Relaxed surfaces of TeFr3AtO3 (P3)

Miller indices refer to the conventional cell with roughly a = 6.8 Å, c = 8.1 Å. A slab's termination, or an adsorbate's site, needn't be the most stable one. Unless it was free, the lattice is the bulk crystal's, which may come from another functional.

A (0001) slab (4 At, 12 Fr, 12 O and 4 Te atoms), relaxed in r2SCAN with the first 14 atoms held:
32
Lattice="6.8394 0 0 0 11.8462 0 0 0 32.9348" pbc="T T F"
O 6.59 1.624 12.799
O 2.138 4.895 12.799
O 4.951 5.327 12.799
O 3.17 7.547 12.799
O 5.557 10.818 12.799
O 1.531 11.25 12.799
Te 0 0 13.669
Te 3.42 5.923 13.669
Fr 0 3.949 14.634
Fr 3.42 9.872 14.634
At 3.42 1.974 16.467
At 0 7.897 16.467
Fr 0 0 18.156
Fr 3.42 5.923 18.156
At 0.018 7.895 8.525
Fr 3.439 6.339 10.008
Fr 0.028 11.475 10.117
Fr 3.426 2.04 12.486
Fr 0.005 7.807 12.495
Fr 3.398 1.983 20.447
Fr 0.005 7.905 20.525
O 6.604 1.59 20.778
O 2.136 4.926 20.796
O 1.514 11.201 20.838
O 4.947 5.435 20.903
O 5.562 10.786 20.916
O 3.086 7.588 21.035
Te 0.014 0.011 21.732
Te 3.374 5.905 21.784
Fr 6.827 3.827 22.778
Fr 3.409 10.03 22.782
At 3.415 2.008 24.222

A (0001) slab (2 At, 6 Fr, 6 O and 2 Te atoms), relaxed in r2SCAN with the first 8 atoms held:
16
Lattice="6.8394 0 0 -3.4197 5.9231 0 0 0 31.1017" pbc="T T F"
Fr 3.42 1.974 12.398
O -0.249 1.624 12.799
O 2.138 4.895 12.799
O -1.889 5.327 12.799
Te 0 0 13.669
Fr 0 3.949 14.634
At 3.42 1.974 16.467
Fr 0 0 18.156
At 3.42 1.974 8.611
Fr 0 0 9.753
Fr 3.42 1.974 20.341
O 0.444 1.594 21.137
O -2.261 4.741 21.137
O 1.817 5.51 21.137
Te 0 0 21.979
Fr 0 3.949 22.78

A (01-11) slab (3 At, 9 Fr, 9 O and 3 Te atoms), relaxed in r2SCAN with the first 8 atoms held:
24
Lattice="6.8394 0 0 -3.4197 10.0486 0 0 0 29.2548" pbc="T T F"
Fr 0 2.005 13.135
O 3.17 2.536 13.182
Te 3.42 4.196 13.98
O 4.951 3.844 14.975
Fr 0 6.14 15.006
O 2.138 4.099 15.324
At 3.42 8.784 15.521
Fr 3.42 1.264 16.12
O 3.298 8.814 8.463
Fr 0.047 8.606 8.65
Te -0.012 0.531 9.018
O 1.481 0.426 10.133
O 5.448 0.537 10.276
Fr 3.4 2.717 10.265
At 0 5.379 10.882
Fr 3.44 7.828 11.461
O -0.15 6.064 17.916
Fr 3.364 5.536 17.954
Te -0.077 7.663 18.871
O 1.41 7.279 19.925
O -1.481 7.327 20.045
At 3.368 2.064 20.198
Fr 3.349 9.356 20.595
Fr -0.061 4.559 20.653

A (02-21) slab (4 At, 12 Fr, 12 O and 4 Te atoms), relaxed in r2SCAN with the first 10 atoms held:
32
Lattice="6.8394 0 0 -3.4197 17.2816 0 0 0 27.9895" pbc="T T F"
At 3.42 14.458 12.52
Te 3.42 2.85 12.551
O 4.951 2.236 13.41
O 2.138 2.384 13.815
Fr 0 16.721 13.795
Fr 3.42 10.635 13.914
Fr 0 4.433 14.075
O -0.249 11.131 14.106
At 3.42 6.832 15.302
Te 0 12.506 15.333
Fr 0.067 8.636 8.635
O 3.232 8.95 8.566
Te 3.411 10.459 9.63
At 0.042 5.044 10.175
O -1.901 10.003 10.6
O 2.081 10.097 10.889
Fr 3.465 7.02 10.977
Fr 0.045 1.143 11.187
Fr -0.005 12.178 11.325
O 3.161 1.443 11.377
O 1.533 11.86 16.173
Fr -0.016 9.098 16.321
Fr 3.476 2.917 16.532
O -1.33 11.997 16.527
O -0.21 3.45 16.931
Fr 3.419 13.935 17.07
Te 0.083 4.826 18.135
At 0.025 16.468 18.069
O 1.634 4.194 18.948
Fr 0.036 1.363 19.153
O 5.642 4.401 19.414
Fr 3.486 6.15 19.771

A (11-20) slab (4 At, 12 Fr, 12 O and 4 Te atoms), relaxed in r2SCAN with the first 14 atoms held:
32
Lattice="8.1174 0 0 0 11.8462 0 0 0 29.7721" pbc="T T F"
O 0.002 10.222 12.802
Te 0.873 0 13.052
Fr 5.36 0 13.052
At 3.671 3.949 13.052
Fr 7.719 3.949 13.052
Fr 1.838 7.897 13.052
O 0.002 0.596 14.583
O 0.002 6.951 15.189
O 0.002 4.299 16.222
Fr 1.838 1.974 16.471
Te 0.873 5.923 16.471
Fr 5.36 5.923 16.471
At 3.671 9.872 16.471
Fr 7.719 9.872 16.471
O 7.502 6.847 8.392
Te 0.543 5.839 9.424
Fr 1.421 1.928 9.458
O 7.739 4.228 9.614
Fr 5.02 5.868 9.612
Fr 7.58 9.513 9.86
At 3.523 10.04 9.901
O 0.169 6.603 11.081
O 8.117 1.016 11.751
O 8.102 6.511 18.006
O 0.206 0.676 18.448
Fr 7.539 3.559 19.486
At 3.495 4.096 19.609
O 7.704 10.139 19.882
Fr 4.96 11.748 19.935
Te 0.507 11.748 20.114
Fr 1.326 7.786 20.157
O 7.433 0.914 21.103
